Relaxed structures from a DFT study of an O vacancy holding one H in amorphous In-Zn oxide (In:Zn = 2:1)

They can include metastable forms and reference structures, such as a clean host or a free molecule. Learned potentials proposed many of the starting structures, and made any amorphous part.

A periodic cell (HIn48O95Zn24, charge +1), relaxed in r2SCAN:
168
Lattice="13.0828 0 0 0 13.0828 0 0 0 13.0828" pbc="T T T"
Zn 1.968 7.654 0.01
Zn 9.748 3.755 0.126
O 10.565 1.944 0.405
O 6.066 7.954 0.395
O 4.955 11.436 0.368
O 0.074 7.882 0.62
O 5.494 1.151 0.668
O 0.372 2.995 0.656
O 8.218 13.011 0.809
O 3.082 3.212 0.913
O 11.064 5.026 0.925
O 3.2 8.859 0.938
O 8.132 9.704 0.851
O 10.722 10.784 1.034
O 0.438 11.055 0.962
O 2.32 0.123 1.113
O 8.163 3.062 1.106
O 10.315 7.874 1.063
In 6.087 9.965 1.162
O 5.389 5.297 1.297
Zn 4.249 12.944 1.54
Zn 1.777 1.892 1.636
O 8.043 6.324 1.614
In 7.167 1.301 1.932
O 1.259 5.396 1.962
In 3.391 5.026 2.071
In 7.124 4.433 2.202
Zn 10.228 1.659 2.289
In 12.724 4.115 2.295
Zn 1.843 11.696 2.262
In 10.086 6.238 2.443
Zn 0.32 7.169 2.399
In 5.852 7.164 2.377
In 9.683 9.475 2.365
In 12.038 11.572 2.377
O 3.317 10.72 2.924
O 11.221 3.079 3.127
O 6.047 9.172 3.094
O 3.905 6.828 3.195
In 3.011 8.699 3.231
O 11.19 0.158 3.261
O 6.345 2.707 3.345
O 4.736 0.062 3.409
O 1.02 2.281 3.443
O 12.075 6.07 3.469
O 8.681 1.194 3.583
O 8.62 10.901 3.584
O 9.088 4.87 3.808
O 6.417 5.741 3.839
O 0.985 8.371 3.774
O 11.348 9.955 3.759
O 0.532 11.931 3.76
O 3.769 3.847 3.855
O 9.293 7.885 3.867
Zn 4.651 1.751 4.322
In 12.907 0.847 4.431
Zn 0.144 10.003 4.458
In 9.543 12.523 4.477
In 4.216 11.436 4.609
In 7.291 9.818 4.725
Zn 2.199 3.12 4.79
In 8.079 6.426 4.804
In 10.464 3.723 4.914
In 7.501 2.261 5.059
In 4.896 5.059 5.082
Zn 10.487 8.857 5.171
O 3.498 9.287 5.349
In 13.004 6.378 5.366
O 11.617 2.066 5.655
O 6.77 7.985 5.715
H 2.98 12.163 5.702
O 1.229 4.455 5.817
O 5.906 10.989 5.754
O 5.975 1.168 5.875
O 3.409 2.053 5.99
O 6.341 3.925 6.176
O 11.644 4.877 6.231
O 10.931 12.304 6.208
O 9.064 2.846 6.32
O 8.94 9.621 6.28
O 8.416 12.897 6.287
O 0.673 0.658 6.383
O 11.504 7.766 6.403
O 0.213 10.277 6.381
O 4.185 6.225 6.579
O 1.33 7.134 6.63
In 4.89 8.228 6.638
O 8.666 6.068 6.723
In 12.904 3.186 6.943
In 1.927 9.144 6.921
Zn 12.766 12.111 6.969
In 2.631 0.307 7.07
In 10.225 1.118 7.133
In 6.399 12.563 7.08
In 5.134 2.462 7.433
In 2.352 5.48 7.485
In 8.115 8.056 7.468
In 9.367 11.296 7.54
In 7.924 4.255 7.695
In 10.777 6.114 7.723
Zn 12.08 9.186 7.685
O 4.669 0.357 8.092
O 3.599 8.847 8.083
O 11.643 2.08 8.389
O 3.886 3.897 8.448
O 2.521 11.596 8.412
O 0.992 3.951 8.506
O 6.946 2.586 8.581
O 6.388 8.376 8.569
O 7.385 11.406 8.599
O 9.848 4.458 8.721
O 9.482 7.358 8.849
O 0.643 9.043 8.779
O 10.658 10.055 8.763
O 9.762 12.946 8.827
O 12.722 12.262 8.944
O 2.019 1.106 9.068
O 12.348 6.191 9.081
Zn 2.41 2.916 9.351
O 2.552 6.321 9.486
O 7.319 5.208 9.6
In 13.063 1.153 9.724
In 1.129 10.821 9.797
Zn 10.585 3.073 9.868
In 3.549 12.793 9.871
Zn 12.928 4.601 10.008
Zn 6.8 7.004 10.03
In 3.713 8.14 9.981
In 6.666 10.036 10.126
Zn 8.277 12.874 10.144
In 0.624 7.387 10.158
In 4.112 4.921 10.306
In 11.12 11.639 10.273
Zn 9.16 5.418 10.352
In 10.058 8.471 10.434
In 7.168 3.128 10.605
O 12.272 2.974 10.797
O 5.035 6.718 10.848
O 4.724 9.801 10.799
O 7.806 8.416 11.004
O 4.595 0.75 11.238
O 2.737 3.509 11.184
O 7.529 1.209 11.287
O 9.213 3.569 11.278
O 12.012 8.134 11.263
O 2.092 8.61 11.282
O 12.833 10.953 11.343
O 2.443 11.637 11.345
O 7.282 11.543 11.448
O 5.478 3.853 11.539
O 9.919 12.791 11.512
O 10.204 10.105 11.619
O 0.145 0.648 11.705
O 0.292 5.662 11.669
O 9.695 6.616 11.743
Zn 6.14 13.011 12.208
Zn 9.069 1.186 12.513
In 4.29 2.404 12.478
In 3.473 10.204 12.454
Zn 12.243 2.019 12.57
Zn 1.006 12.327 12.598
In 11.675 6.575 12.687
In 1.616 4.421 12.758
Zn 4.935 6.441 12.795
In 12.157 9.678 12.833
In 8.992 11.354 12.821
O 3.033 6.006 13.029
In 8.278 7.692 13.043

A periodic cell (HIn48O95Zn24, charge +1), relaxed in HSE06:
168
Lattice="13.0828 0 0 0 13.0828 0 0 0 13.0828" pbc="T T T"
Zn 9.736 3.754 0.135
O 10.564 1.949 0.405
O 6.07 7.957 0.418
O 4.983 11.418 0.378
O 0.378 3.017 0.649
O 0.049 7.901 0.618
O 5.502 1.167 0.682
O 8.138 9.706 0.848
O 8.191 13.006 0.78
O 3.087 3.234 0.902
O 11.056 5.046 0.93
O 3.17 8.91 0.899
O 10.713 10.773 1.036
O 0.402 11.088 0.951
O 2.334 0.132 1.115
O 8.153 3.085 1.134
O 10.286 7.862 1.089
In 6.108 9.96 1.176
O 5.377 5.307 1.31
Zn 4.263 12.939 1.54
Zn 1.788 1.909 1.638
O 8.033 6.309 1.622
In 7.185 1.318 1.922
O 1.239 5.401 1.971
In 3.374 5.059 2.075
In 7.088 4.438 2.205
Zn 10.256 1.663 2.302
In 12.703 4.138 2.263
Zn 1.825 11.708 2.25
Zn 0.302 7.18 2.402
In 5.854 7.167 2.389
In 9.679 9.474 2.369
In 12.017 11.57 2.377
In 10.068 6.235 2.456
O 3.294 10.727 2.935
O 11.232 3.101 3.133
O 3.898 6.882 3.131
O 6.083 9.169 3.093
In 2.991 8.718 3.199
O 11.191 0.153 3.276
O 4.743 0.024 3.418
O 6.353 2.699 3.363
O 1.038 2.245 3.452
O 12.065 6.082 3.482
O 8.678 1.182 3.575
O 8.631 10.886 3.605
O 0.988 8.403 3.739
O 0.512 11.929 3.743
O 9.109 4.889 3.844
O 11.338 9.951 3.754
O 3.742 3.91 3.85
O 6.414 5.748 3.855
O 9.272 7.882 3.873
In 12.924 0.836 4.437
Zn 4.678 1.676 4.37
Zn 0.136 10.012 4.45
In 9.537 12.519 4.477
In 4.206 11.417 4.611
In 7.291 9.82 4.738
Zn 2.207 3.122 4.781
In 8.076 6.43 4.818
In 10.476 3.719 4.921
In 7.517 2.248 5.06
In 4.926 5.004 5.097
Zn 10.469 8.853 5.171
O 3.486 9.269 5.339
In 12.972 6.358 5.376
O 11.65 2.075 5.658
O 6.758 7.994 5.731
O 5.902 10.996 5.737
H 3.008 12.143 5.732
O 1.215 4.433 5.829
O 6.012 1.164 5.905
O 3.438 2.041 5.978
O 6.361 3.906 6.188
O 11.625 4.882 6.249
O 10.93 12.314 6.204
O 9.08 2.825 6.31
O 8.928 9.617 6.297
O 8.415 12.863 6.276
O 0.701 0.606 6.363
O 11.496 7.76 6.406
O 0.224 10.256 6.378
O 4.174 6.195 6.546
O 1.32 7.111 6.598
In 4.86 8.192 6.596
O 8.641 6.078 6.739
In 1.916 9.102 6.901
In 12.889 3.214 6.956
Zn 12.773 12.095 6.967
In 2.643 0.309 7.077
In 10.25 1.109 7.124
In 6.399 12.54 7.076
In 5.158 2.448 7.451
In 2.346 5.477 7.471
In 8.102 8.061 7.479
In 9.365 11.302 7.538
In 7.936 4.258 7.704
In 10.771 6.13 7.74
Zn 12.078 9.187 7.689
O 4.678 0.366 8.097
O 3.592 8.805 8.055
O 11.655 2.076 8.38
O 3.906 3.878 8.447
O 2.537 11.628 8.444
O 0.993 3.961 8.501
O 6.959 2.61 8.589
O 6.404 8.379 8.593
O 7.382 11.401 8.596
O 9.85 4.471 8.722
O 9.493 7.391 8.845
O 0.653 9.046 8.771
O 10.656 10.076 8.755
O 9.76 12.955 8.807
O 12.725 12.263 8.947
O 2.011 1.125 9.068
O 12.35 6.196 9.083
Zn 2.408 2.935 9.352
O 2.559 6.304 9.458
O 7.327 5.215 9.607
In 13.061 1.148 9.719
In 1.139 10.824 9.785
Zn 10.587 3.078 9.859
In 3.536 12.831 9.882
Zn 12.952 4.611 10.018
Zn 6.785 7.007 10.046
In 3.704 8.124 9.96
In 6.669 10.025 10.13
Zn 8.278 12.863 10.133
In 0.611 7.397 10.152
In 4.124 4.911 10.289
In 11.129 11.624 10.262
Zn 9.155 5.415 10.369
In 10.046 8.462 10.456
In 7.178 3.126 10.606
O 12.273 2.974 10.778
O 5.013 6.704 10.85
O 4.732 9.762 10.79
O 7.807 8.411 11.03
O 2.743 3.535 11.185
O 2.084 8.582 11.241
O 4.579 0.746 11.268
O 7.542 1.211 11.272
O 9.209 3.571 11.278
O 12.002 8.131 11.265
O 12.839 10.935 11.318
O 2.451 11.627 11.341
O 7.286 11.531 11.435
O 5.479 3.829 11.515
O 9.919 12.763 11.493
O 10.213 10.101 11.618
O 0.122 0.64 11.692
O 0.289 5.669 11.683
O 9.695 6.621 11.757
Zn 6.166 13.027 12.217
In 3.512 10.22 12.431
Zn 9.089 1.159 12.502
In 4.299 2.414 12.488
Zn 12.253 2.037 12.56
Zn 1.014 12.334 12.585
In 11.673 6.589 12.695
In 1.629 4.439 12.759
Zn 4.909 6.473 12.808
In 12.158 9.696 12.822
In 8.99 11.342 12.807
O 3.014 6.028 13.062
Zn 1.951 7.687 13.073
In 8.279 7.687 13.065

A periodic cell (In48O96Zn24), relaxed in r2SCAN:
168
Lattice="13.0828 0 0 0 13.0828 0 0 0 13.0828" pbc="T T T"
In 8.315 7.718 0.023
Zn 9.72 3.745 0.191
O 5.036 11.454 0.272
O 6.052 8.085 0.435
O 10.543 1.933 0.468
O 0.067 7.921 0.546
O 5.454 1.225 0.645
O 0.338 2.975 0.646
O 3.074 8.944 0.738
O 3.044 3.304 0.81
O 8.069 12.979 0.849
O 11.046 5.048 0.935
O 8.179 9.729 0.909
O 0.438 11.131 1.008
O 2.38 0.207 1.133
O 8.129 2.999 1.147
O 10.328 7.874 1.139
O 10.731 10.784 1.076
O 5.374 5.416 1.203
In 6.167 10.087 1.238
Zn 4.284 12.918 1.504
Zn 1.828 1.985 1.639
O 8.034 6.319 1.62
O 1.139 5.469 1.759
In 3.317 5.258 1.887
In 6.962 1.181 2.129
In 7.032 4.429 2.114
In 12.688 4.128 2.254
Zn 1.825 11.857 2.326
Zn 10.155 1.688 2.353
Zn 0.262 7.197 2.355
In 5.848 7.221 2.391
In 9.701 9.477 2.428
In 12.025 11.603 2.41
In 10.059 6.229 2.496
O 3.442 10.901 2.69
In 2.89 8.895 2.91
O 3.837 7.086 2.967
O 11.196 3.111 3.14
O 6.047 9.258 3.152
O 5.332 13.074 3.2
O 11.172 0.177 3.309
O 1.005 2.275 3.432
O 6.332 2.87 3.447
O 12.088 6.092 3.494
O 0.939 8.546 3.548
O 8.637 1.176 3.624
O 3.48 4.143 3.558
O 8.63 10.898 3.628
O 6.309 5.729 3.813
O 11.311 9.971 3.832
O 0.519 11.956 3.792
O 9.103 4.883 3.875
O 9.189 7.883 3.93
In 12.948 0.845 4.468
Zn 0.116 10.016 4.473
In 4.426 11.267 4.451
In 9.548 12.514 4.522
Zn 4.591 1.154 4.632
Zn 2.224 3.22 4.646
In 7.371 9.743 4.788
In 4.954 4.437 4.916
In 7.96 6.336 4.855
In 10.485 3.717 4.955
In 7.537 2.297 5.09
O 3.409 9.355 5.098
Zn 10.454 8.792 5.209
O 3.348 12.81 5.254
In 13.014 6.309 5.41
O 11.641 2.038 5.667
O 6.689 7.927 5.739
O 6 10.971 5.746
O 3.84 2.626 5.755
O 1.184 4.406 5.808
O 6.098 1.132 5.986
In 4.588 7.847 5.993
O 6.544 3.921 6.215
O 11.64 4.858 6.28
O 4.171 5.868 6.262
O 10.968 12.282 6.254
O 8.476 12.851 6.348
O 9.132 2.808 6.376
O 11.553 7.759 6.411
O 8.932 9.552 6.362
O 0.247 10.311 6.375
O 0.714 0.692 6.453
O 1.462 7.141 6.479
O 8.666 6.078 6.763
In 1.966 9.194 6.906
In 12.931 3.13 6.957
Zn 12.767 12.124 7.018
In 2.609 0.043 7.113
In 6.424 12.495 7.112
In 10.247 1.087 7.171
In 2.422 5.403 7.388
In 5.226 2.469 7.493
In 7.997 8.01 7.524
In 9.396 11.263 7.591
In 10.773 6.144 7.739
O 3.755 8.61 7.737
Zn 12.092 9.208 7.67
In 8.013 4.238 7.762
O 4.646 0.326 8.074
O 11.667 2.052 8.427
O 2.575 11.392 8.389
O 1.071 3.859 8.489
O 3.962 3.874 8.499
O 7.014 2.581 8.647
O 7.432 11.405 8.625
O 0.674 9.015 8.703
O 9.914 4.47 8.779
O 6.461 8.386 8.807
O 10.72 10.072 8.801
O 9.491 7.391 8.862
O 9.82 12.92 8.891
O 12.453 6.142 8.965
O 12.799 12.234 8.986
O 2.076 0.998 9.076
Zn 2.514 2.82 9.302
O 2.607 6.333 9.364
In 0.043 1.146 9.742
O 7.383 5.209 9.672
In 3.854 8.194 9.725
In 1.164 10.72 9.847
Zn 10.621 3.056 9.922
Zn 12.986 4.564 9.942
In 3.635 12.707 9.869
In 0.673 7.359 10.066
Zn 6.87 6.99 10.157
In 6.747 10.044 10.171
Zn 8.341 12.912 10.204
In 4.056 4.972 10.348
In 11.165 11.687 10.332
Zn 9.221 5.416 10.412
In 10.085 8.495 10.447
O 4.703 9.961 10.58
In 7.177 3.159 10.665
O 12.329 2.972 10.815
O 5.026 6.788 10.822
O 2.17 8.667 11.05
O 2.696 3.495 11.129
O 7.866 8.427 11.134
O 4.637 0.746 11.208
O 12.054 8.126 11.198
O 7.55 1.232 11.322
O 9.246 3.576 11.324
O 2.446 11.679 11.335
O 12.873 10.931 11.377
O 5.448 3.872 11.522
O 7.348 11.559 11.459
O 0.297 5.673 11.599
O 9.953 12.833 11.6
O 0.075 0.599 11.718
O 10.244 10.126 11.654
O 9.745 6.635 11.776
In 3.578 10.242 12.33
Zn 6.186 13.051 12.252
In 4.258 2.408 12.438
Zn 12.197 1.979 12.59
Zn 1.016 12.328 12.615
Zn 8.982 1.198 12.659
In 1.561 4.4 12.7
In 11.704 6.572 12.663
Zn 4.914 6.626 12.764
O 3.003 6.068 12.863
Zn 1.913 7.702 12.88
In 12.149 9.688 12.851
In 9.019 11.38 12.869

A periodic cell (HIn48O95Zn24, charge -1), relaxed in r2SCAN:
168
Lattice="13.0828 0 0 0 13.0828 0 0 0 13.0828" pbc="T T T"
In 8.339 7.662 0.015
Zn 9.691 3.69 0.195
O 4.988 11.388 0.165
O 6.096 7.886 0.362
O 10.516 1.881 0.468
O 0.341 2.949 0.637
O 0.148 7.829 0.623
O 5.467 1.13 0.675
O 3.315 8.927 0.763
O 8.103 12.946 0.899
O 2.311 0.167 1.003
O 3.065 3.23 0.954
O 11.047 4.956 0.961
O 8.155 9.63 0.957
In 6.093 9.923 1.044
O 0.411 11.027 1
O 10.396 7.83 1.102
O 8.12 2.957 1.193
O 10.715 10.776 1.17
O 5.436 5.249 1.322
Zn 4.223 12.834 1.462
Zn 1.761 1.884 1.619
O 8.066 6.312 1.678
O 1.262 5.332 1.93
In 7.003 1.183 2.101
In 3.418 5.068 2.074
Zn 1.795 11.802 2.214
Zn 10.162 1.574 2.347
In 12.699 4.049 2.295
In 7.174 4.381 2.302
Zn 0.459 7.145 2.431
In 5.901 7.13 2.38
In 10.125 6.208 2.486
In 9.748 9.401 2.462
In 12.058 11.489 2.509
O 3.501 11.054 2.618
In 3.209 8.944 2.886
O 5.983 9.172 2.989
O 3.886 6.93 3.094
O 11.2 3.006 3.158
O 11.153 0.084 3.336
O 4.987 0.236 3.265
O 0.97 2.28 3.416
O 12.145 5.998 3.421
O 6.392 2.727 3.526
O 8.64 1.089 3.618
O 1.239 8.487 3.576
O 8.669 10.779 3.671
O 3.75 3.872 3.828
O 9.082 4.842 3.809
O 11.48 9.853 3.818
O 0.605 11.997 3.767
O 6.424 5.718 3.872
O 9.461 7.8 3.913
Zn 4.65 1.829 4.339
In 12.867 0.839 4.434
In 4.339 11.601 4.434
Zn 0.366 9.939 4.503
In 9.496 12.435 4.561
Zn 2.166 3.147 4.725
In 7.218 9.717 4.716
In 8.12 6.431 4.83
In 10.375 3.632 4.929
O 3.645 9.535 4.895
In 4.953 4.976 5.107
In 7.512 2.012 5.206
Zn 10.561 8.904 5.305
In 12.879 6.114 5.372
O 6.116 11.283 5.42
H 3.106 12.362 5.558
O 11.504 1.958 5.66
O 6.894 7.923 5.666
O 1.085 4.34 5.815
O 3.353 2.126 5.934
O 5.844 1.145 5.981
In 3.101 7.954 5.994
O 8.357 0.019 6.309
O 6.274 3.928 6.318
O 11.536 4.733 6.296
O 11.582 7.6 6.349
O 0.222 10.295 6.33
O 10.831 12.244 6.287
O 0.608 0.68 6.424
O 9.005 2.862 6.378
O 3.792 6.037 6.376
O 8.996 9.631 6.362
O 1.245 7.087 6.525
O 8.681 6.008 6.76
In 2.601 0.39 7.027
In 12.833 3.019 6.952
Zn 12.693 11.981 6.963
In 6.335 12.518 7.143
In 10.133 1.095 7.185
Zn 13.081 8.615 7.225
In 5.108 2.502 7.513
In 2.186 5.293 7.544
In 8.045 8.045 7.461
In 9.395 11.267 7.677
In 7.909 4.258 7.755
In 10.736 6.106 7.767
O 3.539 8.675 7.879
In 4.433 10.503 7.947
O 4.48 0.561 8.18
O 11.573 2.066 8.415
O 2.612 11.622 8.434
O 0.919 3.824 8.517
O 3.802 3.866 8.514
O 6.942 2.582 8.651
O 7.47 11.542 8.711
O 9.83 4.441 8.801
O 6.515 8.471 8.755
O 9.434 7.321 8.894
O 0.664 8.92 8.947
O 9.801 13.012 8.909
O 12.425 6.116 9.003
O 12.687 12.181 8.95
O 1.86 1.089 9.094
O 10.36 10.127 9.104
Zn 2.342 2.867 9.444
O 2.492 6.224 9.478
In 12.923 1.08 9.735
O 7.285 5.199 9.668
In 1.074 10.759 9.695
In 3.671 8.018 9.807
Zn 10.509 3.028 9.93
In 3.43 12.962 9.945
Zn 12.848 4.539 10.012
Zn 6.826 7.024 10.085
In 0.587 7.327 10.243
In 6.785 10.037 10.177
Zn 8.294 12.867 10.189
In 4.083 4.894 10.349
Zn 9.134 5.42 10.396
O 4.643 9.905 10.379
In 11.112 11.588 10.422
In 10.046 8.491 10.457
In 7.149 3.111 10.669
O 12.214 2.925 10.832
O 5.003 6.717 10.822
O 7.839 8.395 11.134
O 2.713 3.481 11.239
O 4.588 0.798 11.284
O 7.505 1.177 11.335
O 9.169 3.546 11.348
O 11.984 8.049 11.312
O 2.216 8.548 11.268
O 2.365 11.653 11.267
O 12.86 10.829 11.371
O 5.462 3.875 11.6
O 7.295 11.473 11.562
O 9.866 12.734 11.615
O 13.006 0.511 11.705
O 0.264 5.595 11.675
O 9.699 6.546 11.811
O 10.236 9.987 11.862
In 3.516 10.197 12.201
Zn 6.137 12.984 12.238
Zn 8.972 1.122 12.644
Zn 12.177 1.963 12.602
In 4.293 2.416 12.557
Zn 0.904 12.224 12.553
In 11.666 6.522 12.739
In 1.6 4.419 12.809
Zn 4.989 6.371 12.784
In 12.13 9.607 12.914
O 3.065 5.987 13.027
In 8.998 11.303 12.953
Zn 2.03 7.655 13.064

A periodic cell (HIn48O95Zn24, charge -1), relaxed in HSE06:
168
Lattice="13.0828 0 0 0 13.0828 0 0 0 13.0828" pbc="T T T"
In 8.339 7.656 0.026
Zn 9.671 3.693 0.206
O 5.005 11.364 0.187
O 6.098 7.879 0.373
O 10.502 1.887 0.463
O 0.339 2.965 0.629
O 0.126 7.84 0.611
O 5.468 1.145 0.694
O 3.294 8.954 0.74
O 3.066 3.245 0.936
O 8.156 9.628 0.948
O 8.07 12.938 0.861
O 2.319 0.177 1.023
O 11.041 4.974 0.96
O 0.381 11.048 0.996
O 10.379 7.82 1.115
In 6.101 9.903 1.054
O 8.104 2.978 1.228
O 10.704 10.777 1.172
O 5.435 5.244 1.333
Zn 4.23 12.831 1.473
Zn 1.764 1.902 1.619
O 8.06 6.301 1.682
O 1.247 5.329 1.917
In 7.02 1.196 2.087
In 3.408 5.088 2.065
Zn 1.786 11.806 2.205
In 12.686 4.061 2.276
In 7.151 4.383 2.331
Zn 10.182 1.581 2.356
Zn 0.43 7.145 2.419
In 5.9 7.121 2.385
In 10.115 6.205 2.49
In 9.753 9.396 2.455
In 12.043 11.494 2.504
O 3.476 11.032 2.635
In 3.171 8.936 2.866
O 3.883 6.959 3.026
O 6.035 9.151 2.982
O 11.19 3.038 3.155
O 11.167 0.089 3.349
O 4.989 0.19 3.283
O 0.963 2.273 3.418
O 12.146 5.997 3.432
O 1.215 8.508 3.529
O 8.638 1.058 3.596
O 6.397 2.695 3.562
O 8.699 10.764 3.682
O 3.726 3.943 3.822
O 9.091 4.859 3.827
O 11.474 9.86 3.802
O 0.589 11.997 3.752
O 6.42 5.722 3.893
O 9.46 7.798 3.907
In 12.89 0.831 4.443
Zn 4.677 1.75 4.385
In 4.335 11.552 4.436
Zn 0.359 9.95 4.488
In 9.514 12.422 4.554
Zn 2.173 3.158 4.707
In 7.241 9.708 4.699
In 8.126 6.436 4.836
In 10.379 3.638 4.931
O 3.645 9.493 4.874
In 4.96 4.942 5.122
In 7.531 1.942 5.211
Zn 10.57 8.897 5.297
In 12.884 6.112 5.375
O 6.133 11.263 5.375
H 3.15 12.322 5.605
O 11.538 1.975 5.658
O 6.937 7.939 5.671
O 1.083 4.342 5.821
O 3.368 2.107 5.885
In 3.143 7.957 6.033
O 5.872 1.118 6.051
O 8.372 0.014 6.269
O 6.259 3.923 6.349
O 11.531 4.743 6.293
O 11.596 7.586 6.346
O 0.211 10.281 6.319
O 10.837 12.25 6.288
O 0.632 0.636 6.412
O 9.007 2.845 6.353
O 3.807 6.037 6.371
O 9.03 9.636 6.382
O 1.27 7.086 6.499
O 8.68 6.011 6.764
In 2.61 0.41 7.028
In 12.816 3.059 6.959
Zn 12.708 11.97 6.968
In 6.352 12.445 7.114
In 10.152 1.091 7.163
Zn 0.023 8.606 7.216
In 5.135 2.497 7.547
In 2.199 5.299 7.531
In 8.072 8.058 7.461
In 9.425 11.269 7.687
In 7.914 4.264 7.75
In 10.741 6.114 7.77
O 3.57 8.706 7.897
In 4.412 10.555 8.004
O 4.393 0.633 8.22
O 11.58 2.066 8.398
O 0.921 3.85 8.501
O 3.804 3.865 8.508
O 2.595 11.639 8.475
O 6.961 2.606 8.663
O 7.496 11.526 8.691
O 9.831 4.449 8.791
O 6.556 8.475 8.756
O 9.456 7.337 8.888
O 0.667 8.926 8.949
O 9.794 13.034 8.882
O 12.417 6.122 9.011
O 12.673 12.169 8.966
O 1.81 1.109 9.121
O 10.34 10.139 9.137
Zn 2.332 2.882 9.434
O 2.497 6.227 9.455
In 12.89 1.071 9.734
O 7.296 5.208 9.664
In 1.067 10.757 9.705
In 3.66 8.012 9.81
Zn 10.502 3.037 9.918
Zn 12.873 4.547 10.019
In 3.376 13.007 9.969
Zn 6.814 7.029 10.083
In 0.57 7.338 10.236
In 6.797 10.031 10.168
Zn 8.293 12.862 10.172
In 4.079 4.889 10.335
Zn 9.132 5.425 10.396
O 4.656 9.883 10.39
In 11.119 11.571 10.439
In 10.037 8.489 10.47
In 7.159 3.119 10.67
O 12.204 2.926 10.813
O 4.986 6.704 10.814
O 7.84 8.391 11.147
O 2.708 3.506 11.232
O 2.21 8.541 11.249
O 4.549 0.774 11.331
O 7.506 1.183 11.32
O 9.161 3.555 11.349
O 11.973 8.046 11.309
O 2.361 11.644 11.279
O 12.858 10.812 11.371
O 7.296 11.467 11.538
O 5.453 3.85 11.568
O 9.857 12.707 11.597
O 12.956 0.497 11.697
O 0.264 5.606 11.683
O 9.695 6.552 11.817
O 10.242 9.976 11.877
In 3.534 10.208 12.193
Zn 6.151 12.99 12.252
Zn 0.887 12.226 12.544
Zn 8.98 1.097 12.627
Zn 12.173 1.98 12.593
In 4.3 2.421 12.562
In 11.659 6.532 12.736
In 1.604 4.431 12.809
Zn 4.973 6.387 12.791
In 12.125 9.611 12.916
In 8.986 11.289 12.938
O 3.055 5.998 13.039
Zn 2.02 7.673 13.049
